Relaxed structures from a DFT study of an adlayer of atomic Al on Ru(10-15)

They can include metastable forms and reference structures, such as a clean host or a free molecule. Learned potentials proposed many of the starting structures, and made any amorphous part.

A slab (Al16Ru80), relaxed in rev-vdW-DF2 with the first 40 atoms held:
96
Lattice="12.5651 0 0 -1.1695 10.7792 0 0 0 22.5" pbc="T T F"
Ru 6.883 0.747 6
Ru 6.591 3.442 6
Ru 6.299 6.136 6
Ru 6.006 8.831 6
Ru 0.308 0.034 6.134
Ru 0.016 2.728 6.134
Ru -0.276 5.423 6.134
Ru -0.569 8.118 6.134
Ru 4.544 1.856 6.804
Ru 4.252 4.551 6.804
Ru 3.96 7.246 6.804
Ru 3.667 9.941 6.804
Ru 10.535 1.143 6.937
Ru 10.242 3.838 6.937
Ru 9.95 6.533 6.937
Ru 9.657 9.227 6.937
Ru 2.498 0.271 7.607
Ru 2.205 2.966 7.607
Ru 1.913 5.661 7.607
Ru 1.621 8.355 7.607
Ru 8.196 2.252 7.741
Ru 7.903 4.947 7.741
Ru 7.611 7.642 7.741
Ru 7.318 10.337 7.741
Ru 0.159 1.381 8.411
Ru -0.134 4.075 8.411
Ru -0.426 6.77 8.411
Ru -0.718 9.465 8.411
Ru 6.149 0.667 8.544
Ru 5.857 3.362 8.544
Ru 5.564 6.057 8.544
Ru 5.272 8.752 8.544
Ru 10.385 2.49 9.214
Ru 10.092 5.185 9.214
Ru 9.8 7.88 9.214
Ru 9.508 10.574 9.214
Ru 3.81 1.777 9.348
Ru 3.518 4.471 9.348
Ru 3.225 7.166 9.348
Ru 2.933 9.861 9.348
Ru 8.316 0.903 9.976
Ru 8.024 3.598 9.975
Ru 7.731 6.293 9.976
Ru 7.439 8.988 9.976
Ru 1.754 0.191 10.136
Ru 1.461 2.886 10.136
Ru 1.169 5.58 10.136
Ru 0.877 8.275 10.136
Ru 5.975 2.012 10.811
Ru 5.683 4.707 10.811
Ru 5.39 7.402 10.811
Ru 5.098 10.097 10.811
Ru 11.966 1.298 10.964
Ru 11.674 3.993 10.964
Ru 11.382 6.688 10.964
Ru 11.089 9.383 10.964
Ru 3.932 0.427 11.596
Ru 3.64 3.122 11.596
Ru 3.348 5.817 11.596
Ru 3.055 8.511 11.596
Ru 9.603 2.406 11.66
Ru 9.311 5.101 11.66
Ru 9.018 7.796 11.66
Ru 8.726 10.49 11.659
Ru 1.555 1.532 12.417
Ru 1.262 4.227 12.417
Ru 0.97 6.922 12.417
Ru 0.678 9.617 12.417
Ru 7.591 0.823 12.502
Ru 7.299 3.518 12.502
Ru 7.007 6.213 12.502
Ru 6.714 8.908 12.502
Ru 11.764 2.639 13.249
Ru 11.472 5.334 13.249
Ru 11.179 8.029 13.249
Ru 10.887 10.724 13.249
Ru 5.314 1.939 13.381
Ru 5.023 4.634 13.382
Ru 4.729 7.33 13.381
Ru 4.437 10.024 13.381
Al 9.792 1.063 13.947
Al 9.501 3.757 13.948
Al 9.207 6.452 13.948
Al 8.916 9.148 13.949
Al 3.332 0.361 14.106
Al 3.039 3.056 14.106
Al 2.747 5.751 14.105
Al 2.454 8.446 14.106
Al 0.762 1.446 14.92
Al 0.469 4.14 14.919
Al 0.177 6.835 14.919
Al -0.116 9.529 14.92
Al 7.041 0.766 14.977
Al 6.753 3.458 14.976
Al 6.458 6.154 14.976
Al 6.166 8.849 14.977

A slab (Al16Ru80), relaxed in rev-vdW-DF2 with the first 40 atoms held:
96
Lattice="12.5651 0 0 -1.1695 10.7792 0 0 0 22.5" pbc="T T F"
Ru 6.883 0.747 6
Ru 6.591 3.442 6
Ru 6.299 6.136 6
Ru 6.006 8.831 6
Ru 0.308 0.034 6.134
Ru 0.016 2.728 6.134
Ru -0.276 5.423 6.134
Ru -0.569 8.118 6.134
Ru 4.544 1.856 6.804
Ru 4.252 4.551 6.804
Ru 3.96 7.246 6.804
Ru 3.667 9.941 6.804
Ru 10.535 1.143 6.937
Ru 10.242 3.838 6.937
Ru 9.95 6.533 6.937
Ru 9.657 9.227 6.937
Ru 2.498 0.271 7.607
Ru 2.205 2.966 7.607
Ru 1.913 5.661 7.607
Ru 1.621 8.355 7.607
Ru 8.196 2.252 7.741
Ru 7.903 4.947 7.741
Ru 7.611 7.642 7.741
Ru 7.318 10.337 7.741
Ru 0.159 1.381 8.411
Ru -0.134 4.075 8.411
Ru -0.426 6.77 8.411
Ru -0.718 9.465 8.411
Ru 6.149 0.667 8.544
Ru 5.857 3.362 8.544
Ru 5.564 6.057 8.544
Ru 5.272 8.752 8.544
Ru 10.385 2.49 9.214
Ru 10.092 5.185 9.214
Ru 9.8 7.88 9.214
Ru 9.508 10.574 9.214
Ru 3.81 1.777 9.348
Ru 3.518 4.471 9.348
Ru 3.225 7.166 9.348
Ru 2.933 9.861 9.348
Ru 8.319 0.902 9.994
Ru 8.024 3.602 9.994
Ru 7.73 6.293 9.999
Ru 7.437 8.986 9.99
Ru 1.754 0.192 10.131
Ru 1.463 2.884 10.131
Ru 1.176 5.581 10.135
Ru 0.876 8.276 10.128
Ru 5.968 2.013 10.799
Ru 5.697 4.71 10.83
Ru 5.391 7.401 10.819
Ru 5.103 10.098 10.81
Ru 11.97 1.3 10.957
Ru 11.678 3.993 10.958
Ru 11.382 6.688 10.959
Ru 11.093 9.384 10.957
Ru 3.939 0.431 11.595
Ru 3.644 3.11 11.592
Ru 3.368 5.816 11.587
Ru 3.048 8.513 11.578
Ru 9.604 2.408 11.674
Ru 9.316 5.102 11.665
Ru 9.021 7.799 11.667
Ru 8.733 10.485 11.664
Ru 1.566 1.529 12.409
Ru 1.276 4.22 12.41
Ru 0.981 6.932 12.41
Ru 0.691 9.623 12.405
Ru 7.586 0.851 12.527
Ru 7.294 3.485 12.542
Ru 6.712 8.916 12.533
Ru 7.004 6.218 12.567
Ru 11.794 2.638 13.247
Ru 11.512 5.343 13.23
Ru 11.218 8.037 13.238
Ru 10.927 10.728 13.237
Ru 5.3 1.921 13.323
Ru 4.992 4.576 13.391
Ru 4.675 7.346 13.385
Ru 4.402 10.031 13.357
Al 9.86 1.071 13.949
Al 9.306 6.463 13.947
Al 9.601 3.768 13.963
Al 9.023 9.178 13.969
Al 3.347 0.36 14.122
Al 3.033 3.033 14.112
Al 2.665 5.741 14.057
Al 2.443 8.464 14.11
Al 7.216 4.66 14.761
Al 6.866 7.718 14.779
Al 6.44 10.482 14.774
Al 0.785 1.446 14.924
Al 0.474 4.138 14.92
Al 0.183 6.841 14.921
Al -0.09 9.534 14.919
Al 5.038 5.973 15.458

A slab (Al16Ru80), relaxed in rev-vdW-DF2 with the first 40 atoms held:
96
Lattice="12.5651 0 0 -1.1695 10.7792 0 0 0 22.5" pbc="T T F"
Ru 6.883 0.747 6
Ru 6.591 3.442 6
Ru 6.299 6.136 6
Ru 6.006 8.831 6
Ru 0.308 0.034 6.134
Ru 0.016 2.728 6.134
Ru -0.276 5.423 6.134
Ru -0.569 8.118 6.134
Ru 4.544 1.856 6.804
Ru 4.252 4.551 6.804
Ru 3.96 7.246 6.804
Ru 3.667 9.941 6.804
Ru 10.535 1.143 6.937
Ru 10.242 3.838 6.937
Ru 9.95 6.533 6.937
Ru 9.657 9.227 6.937
Ru 2.498 0.271 7.607
Ru 2.205 2.966 7.607
Ru 1.913 5.661 7.607
Ru 1.621 8.355 7.607
Ru 8.196 2.252 7.741
Ru 7.903 4.947 7.741
Ru 7.611 7.642 7.741
Ru 7.318 10.337 7.741
Ru 0.159 1.381 8.411
Ru -0.134 4.075 8.411
Ru -0.426 6.77 8.411
Ru -0.718 9.465 8.411
Ru 6.149 0.667 8.544
Ru 5.857 3.362 8.544
Ru 5.564 6.057 8.544
Ru 5.272 8.752 8.544
Ru 10.385 2.49 9.214
Ru 10.092 5.185 9.214
Ru 9.8 7.88 9.214
Ru 9.508 10.574 9.214
Ru 3.81 1.777 9.348
Ru 3.518 4.471 9.348
Ru 3.225 7.166 9.348
Ru 2.933 9.861 9.348
Ru 8.316 0.903 9.975
Ru 8.024 3.598 9.975
Ru 7.732 6.293 9.975
Ru 7.439 8.987 9.976
Ru 1.754 0.191 10.136
Ru 1.462 2.885 10.136
Ru 1.169 5.581 10.136
Ru 0.877 8.275 10.136
Ru 5.976 2.012 10.811
Ru 5.683 4.707 10.81
Ru 5.391 7.402 10.81
Ru 5.098 10.096 10.811
Ru 11.967 1.298 10.964
Ru 11.674 3.993 10.964
Ru 11.382 6.688 10.964
Ru 11.09 9.383 10.964
Ru 3.933 0.426 11.596
Ru 3.641 3.121 11.595
Ru 3.349 5.816 11.596
Ru 3.056 8.511 11.596
Ru 9.604 2.405 11.66
Ru 9.311 5.101 11.659
Ru 9.02 7.795 11.66
Ru 8.727 10.49 11.66
Ru 1.556 1.532 12.418
Ru 1.263 4.227 12.416
Ru 0.972 6.921 12.416
Ru 0.678 9.615 12.416
Ru 7.592 0.823 12.501
Ru 7.3 3.518 12.502
Ru 7.007 6.213 12.5
Ru 6.715 8.907 12.501
Ru 11.765 2.641 13.248
Ru 11.473 5.335 13.249
Ru 11.181 8.03 13.249
Ru 10.888 10.724 13.249
Ru 5.316 1.937 13.38
Ru 5.024 4.633 13.38
Ru 4.731 7.327 13.38
Ru 4.438 10.022 13.382
Al 9.793 1.063 13.95
Al 9.5 3.758 13.947
Al 9.208 6.453 13.947
Al 8.916 9.148 13.948
Al 3.332 0.359 14.106
Al 3.04 3.054 14.105
Al 2.748 5.749 14.106
Al 2.456 8.444 14.105
Al 0.759 1.448 14.92
Al 0.472 4.143 14.918
Al 0.18 6.839 14.918
Al -0.115 9.534 14.919
Al 7.046 0.76 14.975
Al 6.751 3.456 14.976
Al 6.462 6.151 14.975
Al 6.167 8.845 14.976

A slab (Al20Ru80), relaxed in rev-vdW-DF2 with the first 40 atoms held:
100
Lattice="12.5651 0 0 -1.1695 10.7792 0 0 0 22.5" pbc="T T F"
Ru 6.883 0.747 6
Ru 6.591 3.442 6
Ru 6.299 6.136 6
Ru 6.006 8.831 6
Ru 0.308 0.034 6.134
Ru 0.016 2.728 6.134
Ru -0.276 5.423 6.134
Ru -0.569 8.118 6.134
Ru 4.544 1.856 6.804
Ru 4.252 4.551 6.804
Ru 3.96 7.246 6.804
Ru 3.667 9.941 6.804
Ru 10.535 1.143 6.937
Ru 10.242 3.838 6.937
Ru 9.95 6.533 6.937
Ru 9.657 9.227 6.937
Ru 2.498 0.271 7.607
Ru 2.205 2.966 7.607
Ru 1.913 5.661 7.607
Ru 1.621 8.355 7.607
Ru 8.196 2.252 7.741
Ru 7.903 4.947 7.741
Ru 7.611 7.642 7.741
Ru 7.318 10.337 7.741
Ru 0.159 1.381 8.411
Ru -0.134 4.075 8.411
Ru -0.426 6.77 8.411
Ru -0.718 9.465 8.411
Ru 6.149 0.667 8.544
Ru 5.857 3.362 8.544
Ru 5.564 6.057 8.544
Ru 5.272 8.752 8.544
Ru 10.385 2.49 9.214
Ru 10.092 5.185 9.214
Ru 9.8 7.88 9.214
Ru 9.508 10.574 9.214
Ru 3.81 1.777 9.348
Ru 3.518 4.471 9.348
Ru 3.225 7.166 9.348
Ru 2.933 9.861 9.348
Ru 8.314 0.902 9.985
Ru 8.022 3.597 9.985
Ru 7.729 6.292 9.985
Ru 7.437 8.987 9.985
Ru 1.766 0.191 10.124
Ru 1.473 2.886 10.124
Ru 1.181 5.581 10.125
Ru 0.889 8.276 10.124
Ru 5.973 2.011 10.82
Ru 5.68 4.706 10.819
Ru 5.388 7.401 10.82
Ru 5.095 10.096 10.82
Ru 11.963 1.297 10.949
Ru 11.671 3.992 10.949
Ru 11.379 6.687 10.949
Ru 11.086 9.382 10.949
Ru 3.954 0.429 11.597
Ru 3.662 3.124 11.597
Ru 3.37 5.819 11.597
Ru 3.077 8.514 11.597
Ru 9.602 2.405 11.664
Ru 9.31 5.1 11.664
Ru 9.017 7.795 11.664
Ru 8.725 10.49 11.664
Ru 1.554 1.532 12.393
Ru 1.262 4.226 12.393
Ru 0.969 6.921 12.393
Ru 0.677 9.616 12.393
Ru 7.595 0.824 12.543
Ru 7.302 3.519 12.543
Ru 7.01 6.214 12.543
Ru 6.718 8.909 12.543
Ru 11.817 2.645 13.234
Ru 11.525 5.339 13.234
Ru 11.232 8.034 13.234
Ru 10.94 10.729 13.233
Ru 5.27 1.936 13.457
Ru 4.979 4.63 13.455
Ru 4.686 7.325 13.457
Ru 4.393 10.02 13.457
Al 9.945 1.078 13.94
Al 9.653 3.773 13.94
Al 9.36 6.468 13.94
Al 9.068 9.163 13.94
Al 3.213 0.348 14.043
Al 2.92 3.043 14.043
Al 2.628 5.738 14.043
Al 2.335 8.433 14.043
Al 7.528 2.18 14.786
Al 7.235 4.875 14.786
Al 6.943 7.57 14.786
Al 6.651 10.265 14.786
Al 0.769 1.446 14.934
Al 0.477 4.14 14.934
Al 0.184 6.835 14.934
Al -0.108 9.53 14.934
Al 5.413 0.588 15.767
Al 5.121 3.283 15.767
Al 4.828 5.977 15.767
Al 4.536 8.672 15.767

A slab (Al20Ru80), relaxed in rev-vdW-DF2 with the first 40 atoms held:
100
Lattice="12.5651 0 0 -1.1695 10.7792 0 0 0 22.5" pbc="T T F"
Ru 6.883 0.747 6
Ru 6.591 3.442 6
Ru 6.299 6.136 6
Ru 6.006 8.831 6
Ru 0.308 0.034 6.134
Ru 0.016 2.728 6.134
Ru -0.276 5.423 6.134
Ru -0.569 8.118 6.134
Ru 4.544 1.856 6.804
Ru 4.252 4.551 6.804
Ru 3.96 7.246 6.804
Ru 3.667 9.941 6.804
Ru 10.535 1.143 6.937
Ru 10.242 3.838 6.937
Ru 9.95 6.533 6.937
Ru 9.657 9.227 6.937
Ru 2.498 0.271 7.607
Ru 2.205 2.966 7.607
Ru 1.913 5.661 7.607
Ru 1.621 8.355 7.607
Ru 8.196 2.252 7.741
Ru 7.903 4.947 7.741
Ru 7.611 7.642 7.741
Ru 7.318 10.337 7.741
Ru 0.159 1.381 8.411
Ru -0.134 4.075 8.411
Ru -0.426 6.77 8.411
Ru -0.718 9.465 8.411
Ru 6.149 0.667 8.544
Ru 5.857 3.362 8.544
Ru 5.564 6.057 8.544
Ru 5.272 8.752 8.544
Ru 10.385 2.49 9.214
Ru 10.092 5.185 9.214
Ru 9.8 7.88 9.214
Ru 9.508 10.574 9.214
Ru 3.81 1.777 9.348
Ru 3.518 4.471 9.348
Ru 3.225 7.166 9.348
Ru 2.933 9.861 9.348
Ru 8.319 0.904 9.977
Ru 8.028 3.598 9.978
Ru 7.734 6.293 9.977
Ru 7.441 8.987 9.978
Ru 1.756 0.19 10.139
Ru 1.463 2.886 10.138
Ru 1.171 5.579 10.139
Ru 0.879 8.275 10.139
Ru 5.977 2.012 10.801
Ru 5.685 4.707 10.802
Ru 5.392 7.402 10.801
Ru 5.1 10.096 10.801
Ru 11.962 1.297 10.962
Ru 11.671 3.992 10.962
Ru 11.377 6.687 10.961
Ru 11.086 9.381 10.961
Ru 3.938 0.428 11.601
Ru 3.645 3.122 11.601
Ru 3.353 5.816 11.601
Ru 3.061 8.511 11.601
Ru 9.596 2.405 11.668
Ru 9.303 5.101 11.668
Ru 9.011 7.795 11.668
Ru 8.719 10.489 11.668
Ru 1.55 1.531 12.428
Ru 1.257 4.226 12.428
Ru 0.965 6.921 12.427
Ru 0.672 9.616 12.427
Ru 7.574 0.822 12.502
Ru 7.282 3.517 12.503
Ru 6.99 6.211 12.504
Ru 6.697 8.906 12.503
Ru 11.762 2.639 13.249
Ru 11.469 5.333 13.25
Ru 10.885 10.723 13.249
Ru 11.177 8.028 13.251
Ru 5.299 1.939 13.395
Ru 5.007 4.633 13.394
Ru 4.716 7.328 13.395
Ru 4.422 10.023 13.395
Al 9.806 1.063 13.945
Al 9.515 3.759 13.946
Al 9.221 6.454 13.946
Al 8.931 9.149 13.946
Al 3.273 0.355 14.099
Al 2.981 3.05 14.1
Al 2.688 5.745 14.098
Al 2.396 8.441 14.098
Al 0.74 1.442 14.935
Al 0.446 4.137 14.934
Al 0.156 6.832 14.934
Al -0.138 9.527 14.934
Al 7.136 0.775 14.986
Al 6.846 3.47 14.985
Al 6.553 6.163 14.987
Al 6.262 8.861 14.987
Al 4.779 1.885 16.085
Al 4.485 4.582 16.085
Al 4.192 7.275 16.084
Al 3.901 9.97 16.086

A slab (Al24Ru80), relaxed in rev-vdW-DF2 with the first 40 atoms held:
104
Lattice="12.5651 0 0 -1.1695 10.7792 0 0 0 22.5" pbc="T T F"
Ru 6.883 0.747 6
Ru 6.591 3.442 6
Ru 6.299 6.136 6
Ru 6.006 8.831 6
Ru 0.308 0.034 6.134
Ru 0.016 2.728 6.134
Ru -0.276 5.423 6.134
Ru -0.569 8.118 6.134
Ru 4.544 1.856 6.804
Ru 4.252 4.551 6.804
Ru 3.96 7.246 6.804
Ru 3.667 9.941 6.804
Ru 10.535 1.143 6.937
Ru 10.242 3.838 6.937
Ru 9.95 6.533 6.937
Ru 9.657 9.227 6.937
Ru 2.498 0.271 7.607
Ru 2.205 2.966 7.607
Ru 1.913 5.661 7.607
Ru 1.621 8.355 7.607
Ru 8.196 2.252 7.741
Ru 7.903 4.947 7.741
Ru 7.611 7.642 7.741
Ru 7.318 10.337 7.741
Ru 0.159 1.381 8.411
Ru -0.134 4.075 8.411
Ru -0.426 6.77 8.411
Ru -0.718 9.465 8.411
Ru 6.149 0.667 8.544
Ru 5.857 3.362 8.544
Ru 5.564 6.057 8.544
Ru 5.272 8.752 8.544
Ru 10.385 2.49 9.214
Ru 10.092 5.185 9.214
Ru 9.8 7.88 9.214
Ru 9.508 10.574 9.214
Ru 3.81 1.777 9.348
Ru 3.518 4.471 9.348
Ru 3.225 7.166 9.348
Ru 2.933 9.861 9.348
Ru 8.311 0.902 9.99
Ru 8.019 3.597 9.99
Ru 7.727 6.292 9.99
Ru 7.434 8.986 9.99
Ru 1.766 0.191 10.131
Ru 1.474 2.886 10.131
Ru 1.181 5.58 10.131
Ru 0.889 8.275 10.131
Ru 5.977 2.012 10.825
Ru 5.684 4.706 10.825
Ru 5.392 7.401 10.825
Ru 5.099 10.096 10.825
Ru 11.963 1.297 10.95
Ru 11.671 3.992 10.95
Ru 11.379 6.687 10.95
Ru 11.086 9.382 10.95
Ru 3.948 0.428 11.591
Ru 3.656 3.123 11.591
Ru 3.364 5.818 11.591
Ru 3.071 8.512 11.591
Ru 9.61 2.405 11.656
Ru 9.318 5.1 11.656
Ru 9.025 7.795 11.656
Ru 8.733 10.49 11.656
Ru 1.562 1.532 12.404
Ru 1.269 4.226 12.404
Ru 0.977 6.921 12.404
Ru 0.684 9.616 12.404
Ru 7.597 0.824 12.567
Ru 7.305 3.519 12.567
Ru 7.012 6.214 12.567
Ru 6.72 8.908 12.567
Ru 11.819 2.644 13.241
Ru 11.527 5.339 13.241
Ru 11.234 8.034 13.241
Ru 10.942 10.729 13.241
Ru 5.258 1.933 13.445
Ru 4.965 4.628 13.445
Ru 4.673 7.322 13.445
Ru 4.381 10.017 13.445
Al 9.89 1.072 13.891
Al 9.598 3.767 13.891
Al 9.305 6.462 13.891
Al 9.013 9.156 13.891
Al 3.246 0.351 14.051
Al 2.954 3.046 14.051
Al 2.662 5.741 14.051
Al 2.369 8.436 14.051
Al 7.492 2.176 14.825
Al 7.2 4.871 14.825
Al 6.907 7.566 14.825
Al 6.615 10.26 14.825
Al 0.855 1.454 14.95
Al 0.562 4.149 14.95
Al 0.27 6.844 14.95
Al -0.023 9.539 14.95
Al 5.411 0.587 15.786
Al 5.119 3.282 15.786
Al 4.827 5.976 15.786
Al 4.534 8.671 15.786
Al 11.078 2.564 16.006
Al 10.786 5.259 16.006
Al 10.493 7.954 16.006
Al 10.201 10.649 16.006

A slab (Al24Ru80), relaxed in rev-vdW-DF2 with the first 40 atoms held:
104
Lattice="12.5651 0 0 -1.1695 10.7792 0 0 0 22.5" pbc="T T F"
Ru 6.883 0.747 6
Ru 6.591 3.442 6
Ru 6.299 6.136 6
Ru 6.006 8.831 6
Ru 0.308 0.034 6.134
Ru 0.016 2.728 6.134
Ru -0.276 5.423 6.134
Ru -0.569 8.118 6.134
Ru 4.544 1.856 6.804
Ru 4.252 4.551 6.804
Ru 3.96 7.246 6.804
Ru 3.667 9.941 6.804
Ru 10.535 1.143 6.937
Ru 10.242 3.838 6.937
Ru 9.95 6.533 6.937
Ru 9.657 9.227 6.937
Ru 2.498 0.271 7.607
Ru 2.205 2.966 7.607
Ru 1.913 5.661 7.607
Ru 1.621 8.355 7.607
Ru 8.196 2.252 7.741
Ru 7.903 4.947 7.741
Ru 7.611 7.642 7.741
Ru 7.318 10.337 7.741
Ru 0.159 1.381 8.411
Ru -0.134 4.075 8.411
Ru -0.426 6.77 8.411
Ru -0.718 9.465 8.411
Ru 6.149 0.667 8.544
Ru 5.857 3.362 8.544
Ru 5.564 6.057 8.544
Ru 5.272 8.752 8.544
Ru 10.385 2.49 9.214
Ru 10.092 5.185 9.214
Ru 9.8 7.88 9.214
Ru 9.508 10.574 9.214
Ru 3.81 1.777 9.348
Ru 3.518 4.471 9.348
Ru 3.225 7.166 9.348
Ru 2.933 9.861 9.348
Ru 8.319 0.903 9.981
Ru 8.027 3.598 9.981
Ru 7.735 6.293 9.981
Ru 7.442 8.988 9.981
Ru 1.757 0.191 10.143
Ru 1.465 2.885 10.143
Ru 1.173 5.58 10.143
Ru 0.88 8.275 10.143
Ru 5.978 2.012 10.803
Ru 5.685 4.707 10.804
Ru 5.393 7.402 10.804
Ru 5.1 10.097 10.804
Ru 11.964 1.297 10.957
Ru 11.672 3.993 10.957
Ru 11.379 6.687 10.957
Ru 11.087 9.382 10.957
Ru 3.933 0.426 11.595
Ru 3.641 3.121 11.595
Ru 3.349 5.816 11.595
Ru 3.056 8.511 11.595
Ru 9.603 2.405 11.669
Ru 9.312 5.1 11.668
Ru 9.019 7.795 11.669
Ru 8.727 10.489 11.669
Ru 1.554 1.532 12.441
Ru 1.262 4.226 12.441
Ru 0.97 6.921 12.441
Ru 0.677 9.616 12.441
Ru 7.578 0.822 12.507
Ru 7.286 3.517 12.507
Ru 6.993 6.213 12.507
Ru 6.701 8.907 12.506
Ru 11.759 2.638 13.254
Ru 11.467 5.333 13.255
Ru 11.175 8.027 13.254
Ru 10.882 10.723 13.254
Ru 5.296 1.938 13.389
Ru 5.004 4.632 13.39
Ru 4.712 7.327 13.39
Ru 4.419 10.021 13.39
Al 9.753 1.059 13.936
Al 9.461 3.753 13.935
Al 9.169 6.447 13.936
Al 8.877 9.142 13.935
Al 3.321 0.36 14.105
Al 3.028 3.055 14.105
Al 2.736 5.749 14.106
Al 2.444 8.445 14.106
Al 0.842 1.454 14.939
Al 0.55 4.149 14.939
Al 0.258 6.843 14.938
Al -0.035 9.539 14.939
Al 7.091 0.767 14.989
Al 6.8 3.462 14.989
Al 6.508 6.157 14.989
Al 6.214 8.852 14.989
Al 11.085 2.566 15.996
Al 10.793 5.261 15.995
Al 10.501 7.956 15.996
Al 10.207 10.651 15.995
Al 4.76 1.879 16.116
Al 4.468 4.574 16.117
Al 4.175 7.268 16.116
Al 3.881 9.963 16.117

A slab (Ru80), relaxed in rev-vdW-DF2 with the first 40 atoms held:
80
Lattice="12.5651 0 0 -1.1695 10.7792 0 0 0 22.5" pbc="T T F"
Ru 6.883 0.747 6
Ru 6.591 3.442 6
Ru 6.299 6.136 6
Ru 6.006 8.831 6
Ru 0.308 0.034 6.134
Ru 0.016 2.728 6.134
Ru -0.276 5.423 6.134
Ru -0.569 8.118 6.134
Ru 4.544 1.856 6.804
Ru 4.252 4.551 6.804
Ru 3.96 7.246 6.804
Ru 3.667 9.941 6.804
Ru 10.535 1.143 6.937
Ru 10.242 3.838 6.937
Ru 9.95 6.533 6.937
Ru 9.657 9.227 6.937
Ru 2.498 0.271 7.607
Ru 2.205 2.966 7.607
Ru 1.913 5.661 7.607
Ru 1.621 8.355 7.607
Ru 8.196 2.252 7.741
Ru 7.903 4.947 7.741
Ru 7.611 7.642 7.741
Ru 7.318 10.337 7.741
Ru 0.159 1.381 8.411
Ru -0.134 4.075 8.411
Ru -0.426 6.77 8.411
Ru -0.718 9.465 8.411
Ru 6.149 0.667 8.544
Ru 5.857 3.362 8.544
Ru 5.564 6.057 8.544
Ru 5.272 8.752 8.544
Ru 10.385 2.49 9.214
Ru 10.092 5.185 9.214
Ru 9.8 7.88 9.214
Ru 9.508 10.574 9.214
Ru 3.81 1.777 9.348
Ru 3.518 4.471 9.348
Ru 3.225 7.166 9.348
Ru 2.933 9.861 9.348
Ru 8.348 0.906 10.008
Ru 8.056 3.601 10.008
Ru 7.763 6.296 10.008
Ru 7.471 8.991 10.008
Ru 1.768 0.191 10.112
Ru 1.476 2.886 10.112
Ru 1.183 5.581 10.112
Ru 0.891 8.276 10.112
Ru 6.001 2.015 10.795
Ru 5.708 4.71 10.796
Ru 5.416 7.405 10.796
Ru 5.123 10.1 10.795
Ru 11.967 1.299 10.936
Ru 11.674 3.994 10.936
Ru 11.382 6.688 10.936
Ru 11.089 9.383 10.936
Ru 3.926 0.426 11.648
Ru 3.634 3.121 11.648
Ru 3.341 5.816 11.647
Ru 3.049 8.51 11.648
Ru 9.628 2.408 11.742
Ru 9.335 5.103 11.741
Ru 9.043 7.797 11.741
Ru 8.751 10.492 11.742
Ru 1.579 1.533 12.32
Ru 1.287 4.228 12.32
Ru 0.995 6.923 12.32
Ru 0.702 9.618 12.32
Ru 7.55 0.82 12.469
Ru 7.258 3.515 12.469
Ru 6.965 6.21 12.469
Ru 6.673 8.905 12.469
Ru 11.889 2.654 13.082
Ru 11.599 5.349 13.082
Ru 11.306 8.044 13.082
Ru 11.012 10.738 13.082
Ru 5.322 1.941 13.23
Ru 5.029 4.636 13.231
Ru 4.737 7.331 13.23
Ru 4.444 10.025 13.23
